Relaxed point defects in AuInO2 (R-3m)

Each is one defect in a periodic cell, named by the atoms that it adds and removes. Nearby atoms may have rearranged, and its site needn't be the most stable one. Unless it was free, the lattice is the bulk crystal's, which may come from another functional.

One Au vacancy (Au15In16O32, charge -1), relaxed in r2SCAN+rVV10:
63
Lattice="6.5995 -3.8102 -6.1783 0 7.6205 -6.1783 6.5995 3.8102 6.1783" pbc="T T T"
O 6.602 3.811 -10.314
In 4.987 2.878 -9.329
In 6.602 5.675 -9.326
O 6.602 1.882 -8.217
O 4.931 4.773 -8.217
O 8.273 4.773 -8.218
Au 4.94 -0.928 -6.18
Au 3.304 1.905 -6.181
Au 6.602 1.896 -6.181
Au 4.94 4.769 -6.181
Au 8.262 4.768 -6.181
O 4.942 -0.941 -4.145
O 8.261 -0.941 -4.146
O 3.279 1.892 -4.126
O 6.601 1.906 -4.135
O 9.924 1.892 -4.126
O 1.655 4.749 -4.148
O 11.548 4.749 -4.148
O 4.952 4.762 -4.135
O 8.25 4.762 -4.135
O 3.316 7.625 -4.15
O 6.602 7.646 -4.129
O 9.887 7.624 -4.149
In 1.617 6.688 -3.151
In 3.302 -1.905 -3.092
In 4.948 0.947 -3.09
In 8.256 0.946 -3.091
In 0.002 3.811 -3.092
In 3.294 3.81 -3.092
In 6.602 3.81 -3.094
In 9.91 3.81 -3.093
In 4.948 6.674 -3.094
In 8.256 6.674 -3.092
O 6.603 -0.027 -2.056
O 8.251 2.859 -2.051
O 3.279 5.729 -2.059
O 9.925 5.728 -2.059
O 3.316 -0.004 -2.035
O 9.888 -0.004 -2.034
O 1.655 2.871 -2.037
O 4.953 2.859 -2.05
O 11.549 2.872 -2.037
O 6.602 5.713 -2.05
O 4.943 8.562 -2.039
O 8.261 8.562 -2.039
Au 3.324 0.002 -0.003
Au 6.604 -0.001 -0.003
Au 9.88 0 -0.003
Au 1.663 2.883 -0.002
Au 4.94 2.854 -0.003
Au 8.264 2.853 -0.004
Au 3.301 5.717 -0.003
Au 6.602 5.727 -0.004
Au 4.94 8.55 -0.004
Au 8.262 8.55 -0.004
O 4.93 2.847 2.033
O 8.273 2.847 2.032
O 6.601 5.74 2.032
In 3.302 1.905 3.087
In 6.602 1.945 3.14
In 4.986 4.744 3.144
In 8.217 4.743 3.143
O 6.602 3.809 4.127

One In vacancy (Au16In15O32, charge -3), relaxed in r2SCAN+rVV10:
63
Lattice="6.5995 -3.8102 -6.1783 0 7.6205 -6.1783 6.5995 3.8102 6.1783" pbc="T T T"
O 6.598 3.812 -10.326
O 6.599 1.92 -8.257
O 4.964 4.755 -8.257
O 8.234 4.755 -8.257
Au 4.945 -0.941 -6.179
Au 6.601 1.836 -6.209
Au 4.894 4.792 -6.209
Au 8.304 4.792 -6.209
Au 3.308 7.618 -6.179
Au 9.892 7.618 -6.179
O 6.599 1.729 -4.225
O 4.801 4.848 -4.223
O 8.398 4.847 -4.224
O 4.933 -0.945 -4.132
O 8.264 -0.945 -4.133
O 3.275 1.892 -4.148
O 9.924 1.891 -4.148
O 1.646 4.747 -4.133
O 11.552 4.747 -4.133
O 3.31 7.63 -4.133
O 6.598 7.647 -4.149
O 9.886 7.629 -4.133
In 3.299 -1.906 -3.09
In 6.599 -1.885 -3.111
In 1.667 0.961 -3.068
In 4.995 1.034 -3.088
In 8.204 1.033 -3.09
In 11.532 0.961 -3.069
In 3.391 3.809 -3.089
In 9.808 3.809 -3.091
In 4.996 6.587 -3.091
In 8.202 6.587 -3.091
In 1.665 6.659 -3.112
In 11.533 6.659 -3.111
In 6.599 9.504 -3.068
O 3.311 -0.01 -2.046
O 6.6 -0.026 -2.032
O 9.887 -0.011 -2.047
O 4.8 2.772 -1.954
O 8.399 2.771 -1.956
O 1.646 2.873 -2.046
O 11.553 2.872 -2.046
O 3.275 5.728 -2.033
O 9.923 5.727 -2.034
O 6.599 5.893 -1.954
O 4.933 8.565 -2.047
O 8.265 8.565 -2.047
Au 6.6 -0.002 -0.001
Au 4.896 2.822 0.03
Au 8.304 2.822 0.029
Au 1.656 2.868 0
Au 3.3 5.713 -0.001
Au 9.901 5.712 -0.001
Au 6.6 5.78 0.031
Au 4.944 8.557 -0.001
Au 8.255 8.557 -0.001
O 4.964 2.865 2.078
O 8.234 2.865 2.078
O 6.599 5.698 2.078
In 3.299 1.905 3.088
In 6.599 7.62 3.088
O 6.599 3.808 4.146
Au 6.599 3.809 6.177

One interstitial O atom (Au16In16O33, charge -2), loosely relaxed in r2SCAN+rVV10:
65
Lattice="6.5995 -3.8102 -6.1783 0 7.6205 -6.1783 6.5995 3.8102 6.1783" pbc="T T T"
O 6.215 3.587 -10.363
In 3.335 5.697 -9.252
In 6.602 0.04 -9.25
In 4.89 2.824 -9.058
O 6.672 1.93 -8.21
O 5.008 4.815 -8.212
O 8.252 4.761 -8.227
Au 8.25 -0.687 -6.197
Au 6.655 1.945 -6.157
Au 9.845 1.949 -6.156
Au 5.011 4.792 -6.157
Au 8.254 4.761 -6.207
Au 11.488 4.794 -6.156
Au 3.533 7.498 -6.199
Au 6.614 7.544 -6.154
Au 9.891 7.548 -6.154
Au 12.969 7.492 -6.199
Au 3.268 1.885 -6.104
O 8.249 -2.854 -4.633
O 4.945 -0.95 -4.156
O 8.25 -0.504 -4.184
O 1.651 4.759 -4.157
O 3.687 7.399 -4.186
O 3.299 1.906 -4.073
O 6.596 1.934 -4.095
O 9.902 1.934 -4.093
O 4.975 4.747 -4.095
O 11.523 4.746 -4.094
O 8.252 4.763 -4.136
O 6.634 7.604 -4.093
O 9.867 7.604 -4.093
In 6.708 -1.969 -3.379
In 1.65 6.795 -3.386
In 4.982 0.929 -3.067
In 11.517 0.928 -3.068
In 6.6 3.81 -3.112
In 9.9 3.809 -3.102
In 3.298 3.851 -3.066
In 8.251 6.664 -3.091
In 6.565 9.507 -3.072
In 1.65 0.955 -3
In 8.249 1.024 -2.879
In 5.012 6.634 -2.881
O 6.588 -0.077 -2.029
O 9.911 -0.076 -2.029
O 3.321 -0.015 -2.049
O 1.649 2.887 -2.048
O 4.957 2.859 -2.035
O 8.249 2.94 -1.973
O 11.547 2.858 -2.033
O 3.232 5.742 -2.031
O 6.667 5.672 -1.971
O 9.836 5.673 -1.968
O 4.894 8.624 -2.033
O 8.251 8.57 -2.032
Au 4.975 2.866 -0.008
Au 11.525 2.863 -0.007
Au 8.251 8.548 -0.006
Au 8.244 2.902 0.07
Au 6.627 5.69 0.071
O 4.953 2.859 2.022
O 8.25 2.862 2.102
O 6.6 5.715 2.103
In 3.191 1.843 2.798
O 6.579 3.795 4.13

One interstitial O atom (Au16In16O33, charge -1, atomic moments summing to 0.9 μB), loosely relaxed in r2SCAN+rVV10:
65
Lattice="6.5995 -3.8102 -6.1783 0 7.6205 -6.1783 6.5995 3.8102 6.1783" pbc="T T T"
O 6.276 3.586 -10.333
In 3.33 5.697 -9.251
In 6.605 0.026 -9.245
In 4.897 2.824 -9.049
O 8.251 4.762 -8.296
O 6.673 1.914 -8.194
O 5.009 4.818 -8.206
Au 8.251 4.766 -6.255
Au 9.83 1.924 -6.152
Au 5.009 4.806 -6.156
Au 11.49 4.804 -6.154
Au 3.516 7.476 -6.185
Au 6.592 7.545 -6.153
Au 12.982 7.472 -6.179
Au 9.908 7.55 -6.15
Au 8.258 -0.692 -6.139
Au 6.669 1.918 -6.149
O 4.941 -0.952 -4.166
O 1.651 4.744 -4.157
O 8.25 4.767 -4.177
O 3.618 7.41 -4.156
O 8.259 -0.507 -4.139
O 3.292 1.902 -4.076
O 6.608 1.928 -4.094
O 9.893 1.93 -4.096
O 4.965 4.758 -4.1
O 11.534 4.756 -4.098
O 6.61 7.604 -4.096
O 9.889 7.602 -4.094
In 6.688 -1.948 -3.371
In 1.648 6.763 -3.367
In 4.978 0.933 -3.074
In 11.523 0.933 -3.076
In 3.298 3.837 -3.066
In 6.602 3.818 -3.125
In 9.899 3.817 -3.121
In 8.248 6.663 -3.115
In 6.571 9.508 -3.071
In 1.65 0.951 -2.993
In 5 6.637 -2.878
In 8.251 1.04 -2.837
O 6.58 -0.072 -2.024
O 9.922 -0.07 -2.021
O 3.325 -0.019 -2.038
O 1.652 2.882 -2.001
O 4.962 2.859 -2.039
O 11.542 2.858 -2.039
O 8.25 2.964 -1.972
O 3.228 5.727 -2.019
O 6.664 5.676 -1.981
O 9.833 5.675 -1.978
O 4.893 8.626 -2.025
O 8.251 8.561 -2.036
Au 4.984 2.857 -0.015
Au 11.519 2.854 -0.016
Au 8.251 8.532 -0.01
Au 8.248 2.927 0.071
Au 6.637 5.694 0.064
Au 9.86 5.695 0.067
O 1.639 1.015 1.427
O 4.96 2.859 2.013
O 8.25 2.863 2.101
O 6.609 5.712 2.101
In 3.213 1.864 2.81
O 6.576 3.793 4.145

One interstitial Au atom (Au17In16O32, charge +1), loosely relaxed in r2SCAN+rVV10:
65
Lattice="6.5995 -3.8102 -6.1783 0 7.6205 -6.1783 6.5995 3.8102 6.1783" pbc="T T T"
Au 6.627 3.82 -12.297
O 6.606 3.807 -10.27
In 8.233 2.844 -9.174
In 6.583 5.718 -9.212
O 8.302 4.809 -8.268
O 6.565 1.897 -8.192
O 4.933 4.729 -8.212
Au 4.917 -0.918 -6.152
Au 7.862 -0.632 -6.167
Au 4.979 4.66 -6.171
Au 8.301 4.805 -6.222
Au 11.495 4.805 -6.222
Au 3.229 6.899 -6.156
Au 9.896 7.55 -6.221
Au 3.305 1.879 -6.124
Au 6.53 1.935 -6.149
Au 9.902 1.895 -6.115
Au 6.561 7.641 -6.123
O 8.269 4.777 -4.173
O 11.529 4.775 -4.17
O 9.898 7.585 -4.176
O 4.954 -0.938 -4.113
O 8.118 -0.851 -4.128
O 6.578 1.896 -4.109
O 9.9 1.912 -4.085
O 1.648 4.753 -4.127
O 4.946 4.762 -4.132
O 3.283 7.429 -4.11
O 6.581 7.627 -4.097
O 3.303 1.892 -4.05
In 6.63 3.831 -3.157
In 3.3 3.818 -3.051
In 9.898 3.828 -3.085
In 13.169 3.828 -3.142
In 8.254 6.662 -3.104
In 11.539 6.658 -3.092
In 1.648 0.949 -3.019
In 4.945 0.952 -2.996
In 8.24 0.977 -3.011
In 11.552 0.982 -2.992
In 4.954 6.657 -3.013
In 6.608 9.532 -3.032
O 9.892 -0.062 -2.081
O 4.889 8.617 -2.094
O 3.283 -0.144 -2.03
O 6.579 0.011 -1.973
O 1.573 2.927 -2.026
O 8.255 2.894 -2.025
O 11.543 2.898 -2.017
O 5.034 2.95 -2.027
O 3.299 5.689 -1.971
O 6.631 5.72 -2.022
O 9.895 5.717 -2.008
O 8.255 8.537 -2.033
Au 3.397 1.773 -0.034
Au 8.292 2.875 0.016
Au 5.394 3.299 0.018
Au 6.685 5.791 0.022
Au 8.204 8.439 0.011
O 8.24 2.864 2.055
O 5.082 2.982 2.062
O 6.616 5.716 2.064
In 3.297 1.909 2.871
In 9.897 1.858 3.006
O 6.62 3.824 4.208

One interstitial Au atom (Au17In16O32, charge +2, atomic moments summing to 1 μB), relaxed in r2SCAN+rVV10:
65
Lattice="6.5995 -3.8102 -6.1783 0 7.6205 -6.1783 6.5995 3.8102 6.1783" pbc="T T T"
Au 6.574 3.826 -12.324
O 6.581 3.78 -10.29
In 6.565 5.685 -9.259
In 9.865 5.69 -9.258
In 6.582 0.011 -9.185
In 8.213 2.826 -9.188
O 6.57 1.898 -8.168
O 4.909 4.739 -8.216
O 8.223 4.755 -8.195
Au 4.954 4.726 -6.18
Au 8.22 4.749 -6.164
Au 3.046 7.165 -6.167
Au 6.543 7.617 -6.172
Au 9.84 7.602 -6.186
Au 6.608 1.885 -6.138
Au 11.494 4.773 -6.148
O 9.874 7.597 -4.157
O 4.928 -0.971 -4.133
O 8.22 -0.976 -4.134
O 3.26 1.844 -4.142
O 6.601 1.878 -4.12
O 9.885 1.905 -4.129
O 1.627 4.748 -4.124
O 8.22 4.745 -4.133
O 4.957 4.771 -4.142
O 11.538 4.758 -4.112
O 3.219 7.498 -4.124
O 6.553 7.638 -4.148
In 4.917 0.92 -3.085
In 8.222 0.937 -3.075
In 11.526 0.955 -3.052
In 3.296 3.781 -3.129
In 6.581 3.806 -3.07
In 9.878 3.811 -3.076
In 4.923 6.653 -3.074
In 8.234 6.671 -3.134
In 11.521 6.653 -3.072
In 9.865 9.485 -3.143
In 6.55 9.524 -3.026
O 4.921 2.838 -2.119
O 3.215 -0.125 -2.031
O 6.563 -0.032 -2.02
O 9.84 -0.004 -2.026
O 1.666 2.85 -2.002
O 8.228 2.85 -2.017
O 11.516 2.852 -2.016
O 3.295 5.666 -2.002
O 9.864 5.713 -2.035
O 6.625 5.809 -2.023
O 4.89 8.536 -2.008
O 8.219 8.56 -2.024
Au 4.3 1.741 0.004
Au 1.678 2.85 0.02
Au 8.183 2.832 0.007
Au 11.521 2.846 0.015
Au 5.565 3.93 0.027
Au 3.314 5.676 0.023
Au 9.875 5.666 -0.001
Au 6.8 6.14 0.021
Au 8.221 8.56 0.015
O 8.183 2.835 2.029
O 4.925 2.854 2.149
O 6.628 5.809 2.063
In 8.222 4.747 3.105
O 6.587 3.838 4.174

One interstitial In atom (Au16In17O32, charge +1), loosely relaxed in r2SCAN+rVV10:
65
Lattice="6.5995 -3.8102 -6.1783 0 7.6205 -6.1783 6.5995 3.8102 6.1783" pbc="T T T"
O 6.583 3.761 -10.283
In 6.609 -0.044 -9.204
In 8.251 2.813 -9.218
In 6.59 5.668 -9.095
In 9.905 5.669 -9.113
O 6.546 1.924 -8.185
O 4.909 4.717 -8.155
O 8.252 4.666 -8.11
Au 8.284 0.453 -6.187
Au 3.299 1.88 -6.15
Au 3.433 7.424 -6.158
Au 13.041 7.371 -6.157
Au 5.008 -0.996 -6.103
Au 6.318 2.175 -6.145
Au 1.653 4.717 -6.139
Au 4.901 4.747 -6.119
Au 8.256 4.69 -6.081
O 4.983 -1.007 -4.07
O 3.33 1.87 -4.124
O 6.502 1.965 -4.107
O 10.003 1.971 -4.104
O 1.652 4.727 -4.083
O 4.939 4.72 -4.088
O 8.252 4.723 -4.054
O 11.559 4.719 -4.09
O 3.316 7.577 -4.11
O 6.608 7.584 -4.136
O 9.895 7.582 -4.134
O 8.241 -1.178 -4.038
In 8.25 0.904 -3.265
In 4.976 6.638 -3.089
In 8.251 6.639 -3.069
In 11.526 6.635 -3.082
In 6.6 9.476 -3.098
In 9.898 9.476 -3.092
In 4.949 0.922 -3.037
In 11.551 0.919 -3.036
In 3.292 3.769 -3.015
In 6.593 3.785 -2.982
In 9.908 3.784 -2.974
O 1.646 2.7 -2.054
O 3.295 -0.071 -2.028
O 6.633 0.02 -2.033
O 9.864 0.017 -2.035
O 4.921 2.828 -1.962
O 8.249 2.754 -2.049
O 11.584 2.826 -1.96
O 3.36 5.746 -2.004
O 6.61 5.706 -2.006
O 9.893 5.705 -2.002
O 4.987 8.531 -1.981
O 8.249 8.539 -2.012
Au 6.632 0.012 0.002
Au 9.873 0.012 0.002
Au 8.255 2.751 -0.022
Au 6.61 5.683 0.023
Au 3.602 6.005 0.036
In 1.589 1.753 0.078
Au 4.903 2.822 0.072
Au 5.001 8.561 0.056
O 8.251 2.781 2.016
O 4.915 2.806 2.104
O 6.57 5.675 2.05
In 8.251 4.693 2.967
O 6.602 3.733 4.149

O in place of one Au atom (Au15In16O33, charge -1), relaxed in r2SCAN+rVV10:
64
Lattice="6.5995 -3.8102 -6.1783 0 7.6205 -6.1783 6.5995 3.8102 6.1783" pbc="T T T"
O 6.559 3.649 -11.799
O 6.599 3.801 -10.308
O 6.604 1.908 -8.235
O 4.961 4.768 -8.246
O 8.236 4.763 -8.25
Au 4.96 -0.928 -6.193
Au 8.246 -0.924 -6.19
Au 6.605 1.905 -6.191
Au 1.663 4.779 -6.195
Au 4.956 4.77 -6.2
Au 8.247 4.766 -6.202
Au 11.541 4.785 -6.192
Au 3.308 7.608 -6.187
Au 9.906 7.605 -6.186
O 4.951 -0.938 -4.152
O 1.657 4.767 -4.152
O 4.951 4.768 -4.153
O 8.249 4.767 -4.155
O 8.25 -0.937 -4.149
O 3.268 1.888 -4.122
O 6.601 1.908 -4.145
O 9.929 1.888 -4.125
O 11.544 4.772 -4.149
O 3.302 7.619 -4.15
O 9.902 7.617 -4.148
O 6.599 7.657 -4.133
In 6.599 -1.887 -3.128
In 4.94 0.958 -3.098
In 8.261 0.958 -3.093
In 3.295 3.807 -3.112
In 6.601 3.816 -3.107
In 9.906 3.807 -3.113
In 1.662 6.661 -3.115
In 4.955 6.681 -3.103
In 8.247 6.681 -3.108
In 11.54 6.662 -3.101
O 6.6 0.009 -2.053
O 4.953 2.867 -2.063
O 8.249 2.869 -2.063
O 11.553 2.886 -2.052
O 3.308 5.714 -2.057
O 6.602 5.718 -2.064
O 9.89 5.712 -2.054
O 4.932 8.569 -2.053
O 8.269 8.569 -2.056
O 3.32 -0.012 -2.043
O 9.883 -0.012 -2.042
O 1.648 2.887 -2.049
Au 6.602 0.028 -0.003
Au 4.937 2.858 -0.015
Au 8.267 2.862 -0.014
Au 3.33 5.706 -0.001
Au 6.605 5.737 -0.014
Au 9.872 5.701 0.002
O 4.924 2.851 2.02
O 8.274 2.853 2.021
O 6.601 5.743 2.023
In 3.298 1.908 3.067
In 9.901 1.908 3.06
In 6.6 1.954 3.137
In 4.989 4.743 3.148
In 6.6 7.627 3.055
In 8.21 4.743 3.156
O 6.598 3.808 4.112

O in place of one In atom (Au16In15O33, charge -3), relaxed in r2SCAN+rVV10:
64
Lattice="6.5995 -3.8102 -6.1783 0 7.6205 -6.1783 6.5995 3.8102 6.1783" pbc="T T T"
O 6.598 3.879 -10.352
In 3.294 5.745 -9.213
In 9.901 5.746 -9.215
O 6.598 2.002 -8.412
O 4.979 4.781 -8.25
O 8.217 4.781 -8.252
Au 6.588 1.678 -6.455
Au 6.598 -3.743 -6.193
Au 3.333 1.94 -6.163
Au 9.862 1.939 -6.163
Au 1.664 4.761 -6.176
Au 4.905 4.815 -6.203
Au 8.295 4.817 -6.205
Au 11.533 4.761 -6.177
O 6.579 1.145 -4.582
O 4.779 4.886 -4.22
O 8.426 4.892 -4.224
O 4.891 -0.916 -4.097
O 8.302 -0.909 -4.096
O 3.307 1.918 -4.126
O 9.887 1.917 -4.127
O 1.662 4.772 -4.144
O 11.535 4.772 -4.144
O 3.338 7.679 -4.113
O 6.598 7.676 -4.133
O 9.857 7.68 -4.114
O 6.611 2.388 -3.675
In 1.683 6.712 -3.163
In 11.511 6.713 -3.163
In 6.597 -1.836 -3.133
In 1.665 1.007 -3.057
In 11.53 1.006 -3.06
In 3.377 3.851 -3.079
In 9.819 3.85 -3.079
In 4.998 6.608 -3.074
In 8.199 6.609 -3.074
In 4.967 1.073 -2.983
In 8.23 1.074 -2.981
In 6.597 9.535 -3.042
O 3.286 0.02 -2.004
O 6.598 0.005 -2.02
O 9.911 0.019 -2.004
O 1.621 2.908 -2.043
O 11.577 2.907 -2.044
O 3.258 5.776 -2.023
O 9.938 5.775 -2.023
O 6.599 5.87 -1.963
O 4.942 8.576 -2.032
O 8.252 8.577 -2.031
O 4.663 2.8 -1.849
O 8.542 2.798 -1.844
Au 3.309 0.04 0.031
Au 6.598 0.02 0.018
Au 9.888 0.041 0.031
Au 1.676 2.88 0.02
Au 11.518 2.876 0.019
Au 6.599 5.776 0.019
Au 4.828 2.871 0.111
Au 8.372 2.873 0.115
O 4.963 2.9 2.137
O 8.231 2.902 2.141
O 6.598 5.721 2.063
In 6.598 7.646 3.045
O 6.596 3.852 4.147

Au in place of one O atom (Au17In16O31, charge +1), loosely relaxed in r2SCAN+rVV10:
64
Lattice="6.5995 -3.8102 -6.1783 0 7.6205 -6.1783 6.5995 3.8102 6.1783" pbc="T T T"
In 6.601 -0.03 -9.209
In 3.308 5.716 -9.223
In 9.91 5.722 -9.22
O 6.589 1.941 -8.266
O 5.051 4.744 -8.325
O 8.169 4.742 -8.33
Au 5.014 4.748 -6.256
Au 8.184 4.753 -6.25
Au 3.288 1.905 -6.153
Au 9.878 1.923 -6.177
Au 6.602 1.955 -6.196
Au 1.727 4.62 -6.157
Au 6.592 7.609 -6.17
Au 8.475 -0.604 -6.14
Au 11.36 4.436 -6.141
Au 9.903 7.617 -6.14
Au 6.965 -2.687 -5.894
Au 12.915 6.433 -5.406
O 4.946 4.767 -4.193
O 8.243 4.758 -4.179
O 4.877 -0.875 -4.127
O 8.402 -0.775 -4.113
O 3.296 1.906 -4.109
O 6.615 1.916 -4.137
O 9.91 1.895 -4.119
O 11.48 4.579 -4.097
O 1.681 4.661 -4.122
O 3.301 7.643 -4.145
O 9.865 7.623 -4.11
O 6.587 7.665 -4.119
In 6.628 -1.837 -3.278
In 1.641 6.645 -3.202
In 4.961 0.984 -3.05
In 3.34 3.81 -3.073
In 6.59 3.826 -3.123
In 11.477 6.618 -3.083
In 4.946 6.664 -3.127
In 8.213 6.657 -3.107
In 1.651 0.948 -3.036
In 8.263 1.001 -2.979
In 9.843 3.777 -3.031
In 6.606 9.553 -2.973
O 3.278 5.74 -2.053
O 3.321 0.01 -2.014
O 6.604 -0.028 -2.045
O 9.926 0.003 -1.981
O 1.695 2.92 -1.98
O 4.975 2.883 -2.008
O 8.203 2.893 -1.982
O 11.53 2.859 -1.994
O 6.576 5.704 -2.036
O 9.86 5.703 -2.023
O 4.914 8.511 -1.987
O 8.273 8.535 -2.003
Au 3.319 0.034 0.004
Au 5.001 2.851 0.045
Au 11.449 2.953 0.025
Au 6.604 5.689 0.018
Au 8.217 2.873 0.066
O 4.974 2.833 2.092
O 8.252 2.843 2.098
O 6.62 5.715 2.068
In 4.98 4.747 3.133
O 6.624 3.852 4.226

Au in place of one In atom (Au17In15O32, charge -1, atomic moments summing to 1 μB), loosely relaxed in r2SCAN+rVV10:
64
Lattice="6.5995 -3.8102 -6.1783 0 7.6205 -6.1783 6.5995 3.8102 6.1783" pbc="T T T"
O 6.603 3.814 -10.323
In 4.962 2.864 -9.264
O 8.237 4.761 -8.281
O 6.613 1.911 -8.212
O 4.964 4.773 -8.218
Au 8.379 4.837 -6.258
Au 4.938 -0.932 -6.181
Au 8.211 -0.946 -6.182
Au 6.595 1.925 -6.162
Au 4.948 4.752 -6.17
Au 3.278 7.582 -6.18
Au 6.598 7.615 -6.181
O 8.563 4.938 -4.281
O 3.268 1.885 -4.15
O 4.942 -0.933 -4.136
O 8.249 -0.933 -4.14
O 6.57 1.886 -4.125
O 9.904 1.899 -4.143
O 1.654 4.751 -4.136
O 4.888 4.754 -4.139
O 11.609 4.779 -4.14
O 3.307 7.614 -4.139
O 6.597 7.62 -4.142
O 9.942 7.662 -4.142
In 6.593 -1.891 -3.111
In 4.925 0.961 -3.055
In 8.238 0.975 -3.087
In 11.541 0.957 -3.082
In 3.289 3.784 -3.058
Au 6.599 3.808 -3.092
In 9.907 3.831 -3.128
In 4.958 6.641 -3.097
In 1.654 6.658 -3.104
In 8.272 6.655 -3.129
In 6.601 9.506 -3.075
O 6.626 5.73 -2.06
O 3.254 -0.046 -2.042
O 6.599 -0.004 -2.043
O 9.888 0.001 -2.046
O 1.587 2.837 -2.045
O 8.309 2.861 -2.045
O 11.542 2.864 -2.049
O 3.292 5.717 -2.043
O 9.929 5.73 -2.034
O 4.946 8.549 -2.045
O 8.254 8.55 -2.049
O 4.635 2.679 -1.904
Au 9.919 0.03 -0.004
Au 8.25 2.86 -0.013
Au 3.297 5.711 -0.004
Au 6.602 5.688 -0.023
Au 9.898 5.71 -0.003
Au 8.258 8.544 -0.004
Au 4.986 8.559 -0.003
Au 6.596 11.426 -0.004
Au 4.818 2.776 0.073
O 8.233 2.842 2.035
O 6.583 5.703 2.027
O 4.957 2.855 2.096
In 3.297 1.902 3.086
In 9.898 1.903 3.086
In 8.235 4.751 3.079
In 6.598 7.617 3.085
O 6.592 3.801 4.137

In in place of one O atom (Au16In17O31, charge +1), loosely relaxed in r2SCAN+rVV10:
64
Lattice="6.5995 -3.8102 -6.1783 0 7.6205 -6.1783 6.5995 3.8102 6.1783" pbc="T T T"
Au 6.92 4.237 -11.32
In 6.602 0.009 -9.218
In 4.959 2.866 -9.242
In 3.322 5.724 -9.223
In 6.627 5.788 -9.129
O 6.649 1.993 -8.233
O 4.987 4.75 -8.189
O 8.298 4.766 -8.215
Au 9.725 1.694 -6.167
Au 6.623 1.986 -6.19
Au 8.36 4.773 -6.175
Au 6.603 7.579 -6.151
Au 4.991 -0.989 -6.126
Au 8.217 -0.915 -6.12
Au 3.286 1.922 -6.136
Au 4.947 4.788 -6.137
Au 3.344 7.597 -6.129
O 6.605 1.92 -4.151
O 1.63 4.737 -4.164
O 4.961 -0.935 -4.087
O 8.268 -0.862 -4.09
O 3.244 1.88 -4.102
O 9.891 1.881 -4.124
O 4.945 4.829 -4.101
O 8.303 4.771 -4.136
O 6.61 7.526 -4.125
O 3.401 7.597 -4.094
O 9.922 7.641 -4.122
O 11.575 4.787 -4.023
In 1.68 6.681 -3.155
In 4.936 0.979 -3.108
In 3.29 3.798 -3.137
In 6.613 3.832 -3.147
In 9.938 3.822 -3.051
In 8.275 6.662 -3.059
In 8.254 1.006 -3.035
In 1.62 0.921 -2.937
In 4.971 6.689 -2.879
O 4.958 2.876 -2.099
O 8.235 8.599 -2.077
O 5.033 8.772 -2.139
O 3.318 -0.001 -1.983
O 9.905 0.01 -2.016
O 6.593 0.068 -2.002
O 11.572 2.817 -1.986
O 1.642 2.871 -1.979
O 8.263 2.905 -2.035
O 3.216 5.643 -2.032
O 6.669 5.661 -1.988
O 9.915 5.749 -1.989
In 5.664 10.008 -0.38
Au 4.925 2.904 -0.081
Au 9.884 0.059 0.016
Au 8.317 2.922 -0.007
Au 8.214 8.573 -0.034
Au 6.71 5.593 0.057
Au 4.771 7.532 0.061
O 4.926 2.92 1.933
O 8.338 2.906 2.021
O 6.648 5.686 2.099
In 6.637 1.906 2.792
In 3.316 1.931 3.021
In 4.97 4.754 3.096
O 6.542 3.668 4.154

In in place of one O atom (Au16In17O31, charge +3), loosely relaxed in r2SCAN+rVV10:
64
Lattice="6.5995 -3.8102 -6.1783 0 7.6205 -6.1783 6.5995 3.8102 6.1783" pbc="T T T"
In 3.316 5.704 -9.271
In 9.886 5.703 -9.268
In 6.599 -0.04 -9.219
In 6.595 5.882 -8.759
O 6.6 1.959 -8.32
O 4.937 4.7 -8.194
O 8.259 4.707 -8.191
Au 6.599 1.968 -6.252
Au 3.306 1.935 -6.177
Au 9.882 1.927 -6.178
Au 11.366 4.478 -6.192
Au 4.994 -0.96 -6.088
Au 8.224 -0.928 -6.093
Au 4.912 4.695 -6.145
Au 8.284 4.697 -6.141
Au 6.665 -3.02 -4.996
O 6.598 1.931 -4.205
O 1.655 4.69 -4.162
O 11.534 4.68 -4.154
O 3.321 7.619 -4.161
O 9.892 7.617 -4.166
O 3.247 1.915 -4.14
O 9.945 1.914 -4.141
O 4.923 4.731 -4.119
O 8.276 4.728 -4.114
O 6.602 7.523 -4.135
O 5.03 -0.969 -4.034
O 8.171 -0.967 -4.038
In 1.663 6.669 -3.182
In 11.539 6.664 -3.178
In 4.932 1.003 -3.15
In 8.264 1.003 -3.146
In 6.598 3.802 -3.081
In 4.942 6.614 -3.077
In 8.261 6.615 -3.08
In 1.641 0.917 -3.04
In 3.286 3.792 -3.021
In 9.91 3.788 -3.007
O 4.948 8.532 -2.052
O 8.252 8.535 -2.059
O 3.321 -0.011 -2.046
O 9.88 -0.011 -2.049
O 6.599 0.235 -1.976
O 1.635 2.831 -1.961
O 11.569 2.82 -1.957
O 4.944 2.859 -2.04
O 8.251 2.856 -2.035
O 3.248 5.73 -2.039
O 6.601 5.692 -2.002
O 9.95 5.731 -2.037
In 6.545 10.165 -0.272
Au 3.329 0.008 -0.019
Au 9.881 0.001 -0.023
Au 6.601 0.076 0.035
Au 4.899 2.862 -0.015
Au 8.301 2.864 -0.011
Au 6.602 5.651 0.042
Au 8.402 8.327 -0.022
O 4.899 2.845 2.016
O 8.302 2.851 2.019
O 6.601 5.671 2.092
In 6.602 1.852 2.842
In 4.957 4.726 3.128
O 6.596 3.632 4.126
